Relaxed structures: amorphous SiO2/HfO2 with an oxide layer of 75% Nd and 25% Ta

Each slab has the added oxide between SiO2 below and HfO2 above. Learned potentials melted, quenched and relaxed it. DFT then relaxed only its middle, for up to 12 steps.

A slab (Hf24Nd6O110Si24Ta2), relaxed in r2SCAN:
166
Lattice="10.5 0 0 0 10.5 0 0 0 30" pbc="T T F"
O 3.003 5.303 5.479
O 2.218 7.992 5.513
O 0.328 6.162 5.712
O 0.389 10.054 5.749
O 3.007 0.001 6.042
O 3.948 2.685 6.033
Si 1.937 6.441 6.017
O 8.006 0.011 6.17
O 9.13 8.247 6.238
Si 4.059 4.326 6.325
O 5.602 4.932 6.259
Si 1.809 9.397 6.274
O 8.254 5.712 6.477
Si 9.46 9.825 6.533
Si 9.542 6.713 6.59
Si 3.913 1.186 6.752
O 5.473 0.71 6.907
Si 6.841 5.403 7.256
Si 6.946 0.243 7.413
O 2.064 6.485 7.642
O 3.537 4.511 7.806
O 1.465 8.93 7.837
O 9.767 10.467 8.023
O 6.519 6.773 8.08
O 10.076 6.903 8.117
O 3.166 1.264 8.197
O 7.048 4.171 8.312
O 6.835 9.361 8.284
O 7.665 1.368 8.365
Si 1.074 7.456 8.478
Si 9.141 1.09 9.039
Si 6.793 7.977 9.139
O 10.055 2.446 9.275
Si 4.002 4.297 9.467
Si 3.238 1.525 9.759
O 4.326 2.723 9.809
Si 6.906 4.23 9.91
O 5.434 4.922 10.019
O 1.447 7.367 10.019
O 5.407 8.321 9.974
O 8.074 8.151 10.129
O 1.881 2.199 10.316
O 3.639 0.078 10.364
O 8.557 0.425 10.527
O 7.116 2.746 10.544
O 8.023 5.219 10.546
O 2.939 4.825 10.572
Si 0.394 2.707 10.681
Si 4.862 9.603 10.842
O 6.058 0.207 10.943
O 10.468 4.234 10.979
O 10.361 9.101 11.06
Si 7.175 1.296 11.242
Si 8.751 9.223 11.179
Si 0.72 7.758 11.402
Si 9.303 5.207 11.571
O 10.068 6.658 11.764
O 10.427 1.793 11.92
Si 3.105 4.931 12.249
O 4.336 8.928 12.181
O 4.052 6.298 12.466
O 1.873 7.968 12.518
O 8.152 9.288 12.601
O 7.346 1.599 12.786
O 3.987 3.682 12.838
Si 3.489 7.761 12.896
O 8.718 4.941 13.039
O 1.73 5.162 13.005
O 2.243 1.636 13.223
Si 0.598 1.476 13.397
O 0.223 0.015 13.922
O 5.022 0.76 13.872
Si 6.456 1.461 14.178
Nd 6.302 5.303 14.185
Ta 3.76 2.259 14.267
O 0.16 2.698 14.377
Nd 10.454 5.684 14.382
O 6.587 7.675 14.523
O 3.61 8.03 14.466
O 5.891 2.926 14.635
Nd 8.491 9.144 14.917
O 10.426 7.851 15.024
O 7.524 0.876 15.223
Nd 1.763 9.29 15.331
O 3.135 3.581 15.476
O 4.7 6.102 15.57
O 2.942 1.124 15.74
O 7.728 4.995 15.828
Nd 8.74 2.846 15.947
Ta 5.228 7.951 15.888
O 0.142 4.343 16.243
Hf 1.474 2.613 16.32
O 0.102 1.099 16.439
O 3.952 9.199 16.58
O 6.582 9.204 16.6
Nd 3.727 5.202 17.537
O 5.598 6.956 17.696
O 1.656 9.46 17.708
O 5.683 3.969 17.754
O 1.681 6.619 17.82
O 8.954 9.409 17.817
O 5.358 1.077 17.926
O 8.59 1.464 17.939
O 1.811 3.94 17.893
Hf 3.512 0.156 17.98
O 8.869 4.018 18.018
O 8.95 6.556 17.972
Hf 7.145 0.006 18.108
O 1.912 1.477 18.086
Hf 7.221 5.239 18.144
Hf 0.038 0.121 18.265
Hf 0.129 5.22 18.257
Hf 1.863 7.893 19.341
O 3.735 9.087 19.269
Hf 5.44 2.648 19.424
Hf 8.896 7.936 19.409
Hf 5.307 7.798 19.544
O 6.979 9.036 19.457
Hf 8.825 2.688 19.584
Hf 2.037 2.79 19.616
O 3.757 3.793 19.568
O 0.139 9.013 19.674
O 0.156 3.81 19.758
O 7.121 3.834 19.768
O 7.094 1.241 19.944
O 3.622 1.257 19.905
O 10.493 1.262 19.932
O 0.139 6.527 19.931
O 7.067 6.491 19.863
O 3.623 6.594 19.853
O 1.858 2.4 21.603
O 5.356 2.401 21.6
O 8.857 2.402 21.601
O 1.859 7.647 21.587
O 8.865 7.648 21.584
O 5.362 7.651 21.586
O 1.862 5.118 21.786
O 5.36 5.121 21.779
O 8.861 5.12 21.784
O 1.86 10.373 21.791
O 5.359 10.374 21.795
O 8.862 10.374 21.788
Hf 0.11 0.989 22.082
Hf 3.609 0.99 22.087
Hf 7.111 0.99 22.084
Hf 0.112 6.235 22.067
Hf 3.611 6.237 22.066
Hf 7.111 6.238 22.065
Hf 1.861 3.653 23.185
Hf 5.36 3.656 23.18
Hf 8.859 3.654 23.183
Hf 1.86 8.896 23.175
Hf 5.361 8.899 23.176
Hf 8.862 8.897 23.172
O 0.11 7.599 23.543
O 3.614 7.605 23.538
O 7.113 7.605 23.538
O 0.106 2.355 23.557
O 3.612 2.358 23.56
O 7.108 2.36 23.556
O 0.111 4.798 23.6
O 3.612 4.802 23.601
O 7.107 4.804 23.599
O 0.11 10.042 23.604
O 3.607 10.045 23.61
O 7.113 10.046 23.605

A slab (Hf24Nd6O110Si24Ta2), relaxed in r2SCAN:
166
Lattice="10.5 0 0 0 10.5 0 0 0 29" pbc="T T F"
O 2.867 2.865 5.118
O 5.545 3.432 5.084
O 0.218 3.483 5.079
O 0.972 0.906 5.216
O 7.656 1.917 5.153
O 0.403 8.743 5.273
O 8.999 10.304 5.272
O 10.279 6.094 5.39
O 8.203 4.44 5.489
Si 1.363 2.436 5.606
Si 7.058 3.302 5.701
Si 9.795 4.607 5.84
O 2.228 7.192 5.802
Si 0.024 10.211 5.794
Si 7.805 0.562 6.018
Si 4.264 2.882 5.964
Si 0.621 7.326 6.013
O 6.435 10.212 6.013
O 4.045 9.175 6.263
O 4.459 1.349 6.492
Si 3.308 7.849 6.811
Si 5.028 10.358 6.796
O 4.31 6.599 7.101
O 1.403 2.57 7.228
O 4.238 3.925 7.221
O 6.815 3.069 7.272
O 0.079 10.281 7.432
O 10.083 4.404 7.451
O 8.265 0.832 7.563
O 2.075 5.135 7.633
O 0.199 7.421 7.597
Si 3.682 5.298 7.855
Si 1.043 3.939 8.028
O 2.537 8.238 8.2
O 5.268 10.115 8.375
Si 9.358 0.05 8.484
Si 5.92 3.754 8.616
Si 1.331 7.462 8.879
O 8.562 9.195 8.908
O 4.76 5.002 9.022
O 5.298 2.457 9.341
O 7.011 4.55 9.547
O 1.032 3.717 9.598
O 2.488 6.454 9.747
O 7.116 7.175 9.775
O 9.797 0.806 9.86
Si 5.007 9.779 9.933
O 0.504 8.19 10.02
Si 7.748 8.597 10.161
O 4.214 8.42 10.258
Si 6.613 5.808 10.531
O 4.169 0.483 10.585
O 6.526 9.634 10.627
Si 4.583 2.076 10.765
Si 3.742 6.964 10.78
O 3.216 2.966 10.941
Si 1.665 3.39 11.059
O 5.098 6.131 11.092
Si 10.233 0.926 11.449
O 8.782 8.483 11.412
Si 10.414 8.453 11.511
O 0.858 2.093 11.621
O 7.489 5.575 11.854
O 0.394 9.966 11.905
O 5.568 2.142 11.985
O 1.479 4.728 11.962
O 3.003 6.973 12.218
O 0.433 7.237 12.425
O 9.083 1.23 12.537
Si 1.664 6.182 12.727
Nd 6.79 0.54 13.039
Si 7.4 5.444 13.469
O 7.349 3.889 13.877
O 8.661 6.349 14.053
O 6.233 6.414 14.107
O 5.983 9.14 14.06
O 8.52 9.541 14.213
O 1.832 5.924 14.286
Nd 9.882 1.086 14.841
Ta 7.569 8.01 14.759
O 5.742 1.463 14.914
O 0.509 3.045 15.07
Nd 4.197 6.305 15.497
Hf 6.653 3.169 15.646
O 4.902 4.138 15.602
Nd 10.284 5.258 15.633
Nd 2.768 3.023 15.671
Nd 4.962 10.087 15.997
O 8.189 1.577 16.083
O 8.826 7.817 16.231
O 8.092 4.548 16.289
O 6.35 8.104 16.342
O 2.869 0.907 16.454
O 3.309 8.254 16.46
O 2.416 5.062 16.634
O 6.7 2.936 17.844
Hf 7.768 8.395 17.826
O 6.656 10.215 17.798
O 9.934 5.686 17.882
O 9.231 10.03 18.045
O 1.61 2.91 18.076
O 4.36 6.415 18.082
Hf 8.045 1.271 18.212
O 4.016 2.932 18.178
O 9.337 2.87 18.212
Hf 8.123 4.61 18.285
O 7.293 6.475 18.341
Ta 3.088 8.167 18.323
O 4.141 9.947 18.266
Hf 2.791 1.178 18.468
Hf 2.782 4.7 18.561
O 1.647 9.424 18.602
O 1.865 6.769 18.818
Hf 0.215 2.884 19.644
Hf 5.455 2.967 19.617
Hf 10.481 9.974 19.636
Hf 0.09 6.245 19.658
Hf 5.675 6.444 19.656
O 6.636 8.362 19.703
Hf 5.564 10.06 19.694
O 1.274 1.116 19.81
O 6.661 1.277 19.811
O 6.626 4.607 19.8
O 1.338 4.593 19.965
O 9.655 8.097 19.988
O 9.285 1.141 20.093
O 4.097 1.194 20.127
O 4.15 4.713 20.13
O 9.303 4.658 20.147
O 4.091 8.137 20.072
O 0.014 2.912 21.777
O 5.263 2.912 21.775
O 0.016 6.413 21.778
O 5.266 6.414 21.777
O 0.015 9.912 21.776
O 5.266 9.912 21.777
O 2.736 2.91 21.971
O 7.987 2.91 21.97
O 2.736 6.408 21.972
O 7.988 6.409 21.972
O 2.737 9.908 21.972
O 7.987 9.909 21.972
Hf 3.85 1.159 22.259
Hf 9.101 1.159 22.259
Hf 3.85 4.659 22.26
Hf 9.102 4.659 22.26
Hf 3.852 8.159 22.261
Hf 9.101 8.16 22.261
Hf 1.265 2.908 23.36
Hf 6.514 2.908 23.36
Hf 1.265 6.407 23.363
Hf 6.515 6.407 23.362
Hf 1.265 9.906 23.362
Hf 6.515 9.907 23.36
O 5.218 1.163 23.733
O 10.469 1.161 23.734
O 5.219 4.662 23.732
O 10.469 4.662 23.734
O 5.218 8.162 23.736
O 10.468 8.163 23.736
O 2.41 1.157 23.783
O 7.66 1.157 23.783
O 2.411 4.658 23.786
O 7.661 4.657 23.785
O 2.41 8.155 23.785
O 7.66 8.157 23.784

A slab (Hf24Nd6O110Si24Ta2), relaxed in r2SCAN:
166
Lattice="10.5 0 0 0 10.5 0 0 0 29" pbc="T T F"
O 1.528 5.65 5.036
O 10.086 7.745 5.136
O 2.357 2.89 5.237
O 7.409 8.107 5.224
O 4.692 8.739 5.177
O 2.846 0.21 5.285
O 0.362 1.265 5.311
O 3.949 4.829 5.661
Si 0.961 7.053 5.718
O 2.122 8.178 5.656
O 8.904 10.155 5.705
Si 1.901 1.433 5.799
Si 2.369 4.428 5.791
O 8.444 2.309 5.937
O 6.804 4.389 5.95
Si 8.849 8.543 5.857
Si 3.306 9.261 5.883
Si 5.981 8.136 5.987
Si 9.491 1.085 6.157
Si 5.364 5.053 6.431
O 5.612 6.641 6.471
Si 8.04 3.655 6.76
O 9.398 4.539 7.012
O 1.598 4.3 7.246
O 0.579 6.617 7.235
O 6.166 9.104 7.295
O 1.927 1.31 7.432
O 8.875 8.168 7.431
O 3.611 9.394 7.483
O 9.86 1.13 7.744
Si 0.256 5.11 7.75
O 5.057 4.369 7.862
O 7.438 3.297 8.237
Si 4.966 9.235 8.374
Si 0.757 1.27 8.549
Si 6.094 3.792 8.96
Si 8.859 8.27 9.037
O 4.778 7.875 9.219
O 5.339 0.006 9.27
O 0.264 5.181 9.348
O 2.282 6.957 9.395
O 0.639 2.529 9.63
O 10.24 7.662 9.582
O 0.914 10.495 9.582
O 5.241 2.635 9.686
O 8.907 9.745 9.685
O 7.597 7.609 9.817
O 6.512 4.921 10.018
Si 0.833 6.574 9.98
Si 3.625 7.331 10.236
Si 5.222 1.157 10.38
Si 10.152 10.176 10.629
O 4.127 5.831 10.752
O 3.786 1.155 11.084
O 9.617 1.091 11.218
Si 0.129 2.349 11.244
Si 5.64 5.433 11.278
Si 7.388 7.809 11.434
O 3.395 8.386 11.376
O 6.376 1.167 11.492
Nd 3.249 3.353 11.649
O 0.965 6.4 11.575
O 0.263 9.247 11.816
O 6.33 6.707 11.943
O 6.882 9.233 11.923
O 9.964 3.633 11.99
O 1.449 1.935 12.059
O 8.778 7.471 12.18
O 5.353 4.261 12.303
Nd 2.527 10.169 12.35
Si 6.67 0.14 12.721
Ta 10.495 7.333 12.972
O 5.276 0.033 13.648
Si 9.572 4.029 13.568
O 7.856 0.583 13.658
O 10.064 5.62 13.736
O 3.471 2.995 13.754
O 1.594 8.138 13.815
O 8.043 3.732 13.966
O 1.706 0.261 14.466
O 10.434 3.124 14.643
Nd 5.501 4.161 14.637
O 9.777 8.257 14.627
O 5.674 8.178 14.727
Si 5.319 9.691 15.099
Ta 0.866 9.299 15.246
Nd 2.014 2.469 15.354
Nd 8.327 1.819 15.477
Nd 7.676 7.757 15.602
O 6.752 5.732 15.846
O 3.898 9.991 15.85
O 10.055 0.018 15.964
O 6.643 10.157 16.022
O 3.6 4.165 16.106
O 6.512 3.114 16.395
O 1.398 8.859 17.013
Hf 7.017 4.73 17.538
O 1.414 3.491 17.624
O 8.83 3.529 17.618
O 1.692 0.791 17.714
O 8.735 6.095 17.689
O 8.493 8.802 17.66
O 1.516 6.066 17.767
O 5.202 8.656 17.803
Hf 3.449 10.019 17.835
O 5.069 0.786 17.914
O 8.499 0.867 17.853
Hf 3.192 4.837 17.861
O 5.085 5.649 17.969
Hf 10.23 10.118 17.991
Hf 6.775 10.001 18.14
Hf 10.354 4.752 18.189
O 3.477 3.279 19.127
O 6.739 3.304 19.192
O 3.163 8.562 19.199
Hf 1.625 2.127 19.253
Hf 8.553 2.27 19.299
Hf 5.154 7.239 19.264
Hf 1.587 7.377 19.319
Hf 8.564 7.406 19.28
O 10.418 8.563 19.31
Hf 5.12 2.11 19.378
O 10.36 3.342 19.641
O 6.878 8.553 19.608
O 10.374 0.819 19.668
O 6.936 6.05 19.683
O 3.308 0.797 19.764
O 6.851 0.812 19.803
O 10.322 6.039 19.787
O 3.291 6.073 19.762
O 1.595 1.945 21.411
O 5.095 1.943 21.413
O 8.598 1.946 21.413
O 1.597 7.193 21.411
O 5.096 7.193 21.408
O 8.596 7.196 21.41
O 1.6 4.667 21.607
O 5.098 4.667 21.608
O 8.598 4.668 21.606
O 1.602 9.918 21.609
O 5.098 9.917 21.609
O 8.598 9.919 21.607
Hf 3.351 0.532 21.898
Hf 6.848 0.532 21.898
Hf 10.35 0.532 21.896
Hf 3.349 5.781 21.895
Hf 6.848 5.782 21.894
Hf 10.349 5.782 21.893
Hf 1.599 3.195 22.996
Hf 5.099 3.196 22.997
Hf 8.599 3.196 22.996
Hf 1.6 8.445 22.995
Hf 5.098 8.444 22.995
Hf 8.597 8.446 22.995
O 3.346 1.904 23.368
O 6.848 1.903 23.368
O 10.349 1.9 23.368
O 3.349 4.345 23.425
O 6.849 4.344 23.422
O 10.349 4.341 23.419
O 3.35 7.153 23.365
O 6.847 7.152 23.365
O 10.347 7.15 23.365
O 3.349 9.594 23.427
O 6.848 9.593 23.423
O 10.349 9.59 23.419

A slab (Hf24Nd6O110Si24Ta2), relaxed in r2SCAN:
166
Lattice="10.5 0 0 0 10.5 0 0 0 30" pbc="T T F"
O 2.196 9.582 5.414
O 3.457 1.497 5.554
O 4.907 9.695 5.573
O 2.229 6.995 5.699
O 3.56 4.339 5.797
O 10.252 8.343 5.93
Si 3.481 10.419 5.985
Si 1.383 8.343 6.133
O 7.583 8.795 6.184
Si 3.714 2.834 6.483
Si 2.72 5.62 6.463
Si 6.082 9.27 6.649
O 10.402 2.577 6.694
O 9.355 0.16 6.77
O 1.267 4.969 6.784
Si 9.071 9.065 6.841
O 5.261 2.635 7.004
O 6.335 0.138 7.465
Si 0.986 3.529 7.458
O 5.471 8.047 7.513
Si 9.438 1.567 7.55
O 2.467 2.821 7.58
O 3.37 10.364 7.625
O 7.912 2.169 7.703
O 3.667 6.087 7.71
O 1.453 8.596 7.739
Si 6.341 1.71 7.82
O 9.073 8.654 8.429
Si 4.519 7.212 8.522
Si 2.511 9.425 8.643
O 0.241 3.894 8.831
O 10.253 1.353 8.944
O 9.43 6.233 9.17
O 3.45 8.221 9.233
O 8.262 4.104 9.292
O 6.107 2.277 9.356
O 5.356 6.357 9.562
Si 9.705 4.74 9.719
Si 9.036 7.648 9.749
O 1.731 10.272 9.789
Si 7.211 3.22 10.111
Si 0.642 0.944 10.247
O 7.551 7.218 10.589
Si 6.384 6.047 10.738
O 10.028 8.118 10.875
O 8.133 2.231 10.972
O 6.504 4.445 10.953
O 1.353 2.104 11.067
O 10.184 4.733 11.246
O 9.995 0.3 11.287
O 7.316 10.217 11.308
Si 8.454 0.793 11.601
O 5.653 6.473 12.16
O 3.226 5.074 12.255
Nd 1.295 3.83 12.488
Nd 6.449 8.761 12.686
Nd 0.399 8.631 12.792
Si 4.498 5.575 13.062
O 8.497 1.235 13.183
O 2.401 9.615 13.286
O 8.645 9.06 13.46
O 5.295 4.287 13.755
O 5.048 10.09 14.037
O 4.219 6.694 14.197
Si 3.428 10.358 14.234
O 3.025 1.486 14.292
O 9.847 3.491 14.364
O 0.45 6.937 14.386
Ta 8.811 1.804 14.888
O 7.051 2.74 15.086
O 2.557 4.018 15.053
Si 8.521 9.17 15.056
O 10.377 0.873 15.184
Si 5.772 3.69 15.182
O 7.264 8.09 15.282
O 8.191 5.257 15.447
Si 3.065 2.57 15.518
O 7.865 0.057 15.633
Si 9.534 4.345 15.73
O 9.981 8.809 15.68
O 3.288 9.906 15.822
O 4.666 2.704 15.952
Nd 3.185 6.054 16.008
Si 0.047 7.056 15.965
O 5.774 5.036 16.172
O 0.167 5.349 16.283
Ta 7.102 6.486 16.445
Nd 5.536 9.989 16.491
Nd 1.125 10.236 16.648
O 9.137 3.036 16.691
O 2.203 2.014 16.802
O 1.435 7.549 16.819
O 9.013 7.093 16.937
O 5.391 7.564 16.862
O 4.398 0.712 18.286
O 0.131 1.154 18.422
O 7.115 6.325 18.399
O 7.163 1.126 18.452
O 3.531 6.254 18.486
O 7.085 8.871 18.621
O 0.153 9.008 18.62
O 3.676 3.435 18.711
O 7.116 3.622 18.661
O 0.174 3.695 18.723
O 3.604 8.784 18.665
Hf 8.89 2.441 18.774
Hf 1.794 2.49 18.761
O 0.134 6.5 18.878
Hf 5.287 7.563 18.927
Hf 5.477 2.308 18.973
Hf 1.868 7.557 19.009
Hf 8.927 7.614 18.974
O 2.064 0.902 20.004
Hf 3.625 4.919 20.145
Hf 0.177 10.341 20.122
Hf 3.786 10.257 20.072
Hf 7.199 10.302 20.104
Hf 0.138 5.029 20.225
Hf 7.121 4.956 20.166
O 8.926 0.955 20.272
O 5.381 6.107 20.311
O 8.753 6.174 20.39
O 5.487 0.971 20.511
O 1.968 6.133 20.473
O 1.897 3.625 20.6
O 5.41 3.621 20.627
O 8.884 3.634 20.558
O 1.871 8.916 20.595
O 5.401 8.889 20.56
O 8.923 8.94 20.574
O 0.158 4.792 22.276
O 3.657 4.791 22.277
O 7.159 4.793 22.276
O 0.158 10.04 22.258
O 3.654 10.039 22.257
O 7.156 10.04 22.259
O 0.159 2.269 22.467
O 3.662 2.267 22.466
O 7.161 2.269 22.468
O 0.158 7.514 22.459
O 3.659 7.514 22.46
O 7.158 7.514 22.459
Hf 1.909 8.631 22.742
Hf 5.409 8.631 22.742
Hf 8.909 8.63 22.742
Hf 1.911 3.383 22.762
Hf 5.41 3.383 22.763
Hf 8.909 3.385 22.762
Hf 0.16 0.794 23.845
Hf 3.66 0.793 23.845
Hf 7.161 0.794 23.847
Hf 0.158 6.05 23.855
Hf 3.658 6.051 23.856
Hf 7.158 6.051 23.857
O 1.907 4.759 24.231
O 5.408 4.759 24.231
O 8.907 4.759 24.231
O 1.91 10.006 24.21
O 5.407 10.005 24.209
O 8.912 10.004 24.21
O 1.91 1.944 24.282
O 5.412 1.943 24.284
O 8.91 1.943 24.284
O 1.908 7.2 24.276
O 5.408 7.201 24.277
O 8.908 7.2 24.277

A slab (Hf24Nd6O110Si24Ta2), relaxed in r2SCAN:
166
Lattice="10.5 0 0 0 10.5 0 0 0 30" pbc="T T F"
O 2.8 1.732 5.447
O 3.78 4.45 5.54
O 2.109 9.531 5.68
O 5.702 6.305 5.795
O 2.849 6.98 5.872
Si 3.501 2.99 6.229
Si 4.111 5.93 6.191
O 8.087 7.658 6.266
Si 2.239 0.499 6.378
Si 1.842 8.138 6.521
O 0.204 7.961 6.578
O 4.866 2.257 6.72
O 8.111 5.045 6.668
Si 7.133 6.383 6.668
O 0.777 1.049 6.805
O 9.102 10.183 6.783
Si 9.228 8.556 7.035
O 8.94 2.442 7.093
Si 9.775 1.052 7.392
O 2.535 3.349 7.494
O 3.264 0.193 7.659
Si 8.142 3.76 7.693
O 4.159 5.885 7.815
O 6.579 3.515 7.971
O 2.259 8.384 8.09
Si 5.511 2.351 8.194
O 6.653 6.576 8.21
O 4.837 8.443 8.224
O 8.918 8.432 8.626
Si 3.508 9.333 8.553
Si 5.133 6.892 8.658
O 6.283 1.079 8.839
O 9.939 0.973 9.012
Si 2.794 3.078 9.063
O 8.663 4.085 9.204
O 4.367 2.756 9.263
O 1.956 1.784 9.447
O 2.351 4.296 9.991
Si 0.568 1.355 10.114
O 4.924 6.657 10.207
Si 8.902 7.969 10.208
O 3.587 9.56 10.157
Si 6.373 1.427 10.545
O 7.37 7.666 10.625
O 9.864 6.709 10.663
O 1.01 0.067 10.952
O 7.895 1.316 10.959
O 10.496 2.537 11.023
Hf 8.668 3.178 10.953
O 6.205 3.12 11.072
O 9.361 9.164 11.236
Si 6.023 7.133 11.303
O 5.344 0.52 11.376
Si 2.5 4.389 11.588
Si 4.397 9.709 11.555
O 4.051 4.651 11.929
O 1.189 8.1 11.858
Si 0.317 9.475 11.878
O 1.474 5.533 12.026
Si 0.342 6.706 12.009
O 5.296 8.413 12.009
Si 5.612 4.273 12.128
O 6.319 5.76 12.113
O 2.195 3.005 12.399
O 8.52 4.173 12.566
O 3.386 9.954 12.805
O 10.083 6.619 13.413
O 0.455 9.979 13.424
O 5.761 3.679 13.627
Si 1.542 2.788 13.853
O 10.438 2.479 14.023
Ta 2.221 9.754 14.287
Nd 9.506 4.668 14.396
O 2.08 1.427 14.592
O 1.641 4.192 14.695
O 2.492 7.981 14.824
O 5.218 5.977 15.008
Si 5.642 4.405 15.074
O 7.199 4.417 15.677
Nd 2.961 5.774 15.664
Hf 0.104 1.409 15.841
O 8.008 9.252 15.861
O 3.244 10.151 15.871
O 4.482 3.707 15.963
O 0.759 9.738 15.968
O 9.279 3.044 16.306
Nd 6.375 7.643 16.402
O 5.608 10.248 16.495
O 6.827 2.072 16.799
Si 7.79 3.369 16.838
Hf 9.68 8.691 16.803
O 1.158 7.152 17.041
O 9.26 0.495 17.121
Nd 3.967 1.596 17.055
O 8.736 6.906 17.131
Hf 2.542 8.747 17.143
O 1.39 1.844 17.189
O 4.087 7.447 17.193
Ta 7.22 0.16 17.258
O 7.61 4.085 18.271
O 7.19 8.972 18.254
O 6.302 6.315 18.362
O 2.966 5.056 18.51
O 2.906 10.234 18.503
O 10.225 4.762 18.563
O 10.294 9.164 18.64
Hf 1.196 6.125 18.837
Hf 8.307 6.05 18.982
O 6.716 0.721 19.07
Nd 0.373 0.922 19.079
Hf 4.51 6.47 19.138
O 4.404 2.617 19.239
O 2.549 7.672 19.334
O 9.139 2.254 19.872
O 10.158 6.838 19.851
Nd 6.777 2.842 20.096
O 4.949 8.117 20.109
O 1.429 2.631 20.178
Hf 3.117 3.742 20.215
Hf 6.62 9.404 20.191
O 7.927 7.696 20.277
Hf 3.216 9.366 20.315
Hf 10.189 3.81 20.35
Hf 9.733 8.631 20.493
O 8.384 4.851 20.726
O 4.688 5.109 20.676
O 1.462 5.133 20.755
O 1.29 10.018 20.803
O 8.44 10.186 20.833
O 4.859 10.463 20.848
O 3.126 3.808 22.439
O 6.626 3.807 22.441
O 10.125 3.809 22.443
O 3.126 9.057 22.44
O 6.625 9.058 22.441
O 10.124 9.059 22.439
O 3.126 1.084 22.635
O 6.626 1.085 22.637
O 10.126 1.085 22.637
O 3.126 6.335 22.637
O 6.627 6.334 22.637
O 10.127 6.337 22.633
Hf 1.375 5.223 22.925
Hf 4.876 5.223 22.925
Hf 8.376 5.222 22.924
Hf 1.375 10.473 22.922
Hf 4.876 10.472 22.924
Hf 8.375 10.473 22.924
Hf 3.126 2.558 24.023
Hf 6.626 2.559 24.025
Hf 10.126 2.558 24.025
Hf 3.126 7.808 24.024
Hf 6.628 7.807 24.024
Hf 10.126 7.807 24.023
O 1.375 1.412 24.447
O 4.876 1.412 24.449
O 8.376 1.414 24.449
O 1.379 3.853 24.397
O 4.872 3.853 24.398
O 8.373 3.854 24.399
O 1.375 6.662 24.449
O 4.877 6.662 24.449
O 8.379 6.662 24.449
O 1.374 9.103 24.395
O 4.875 9.102 24.397
O 8.375 9.103 24.397
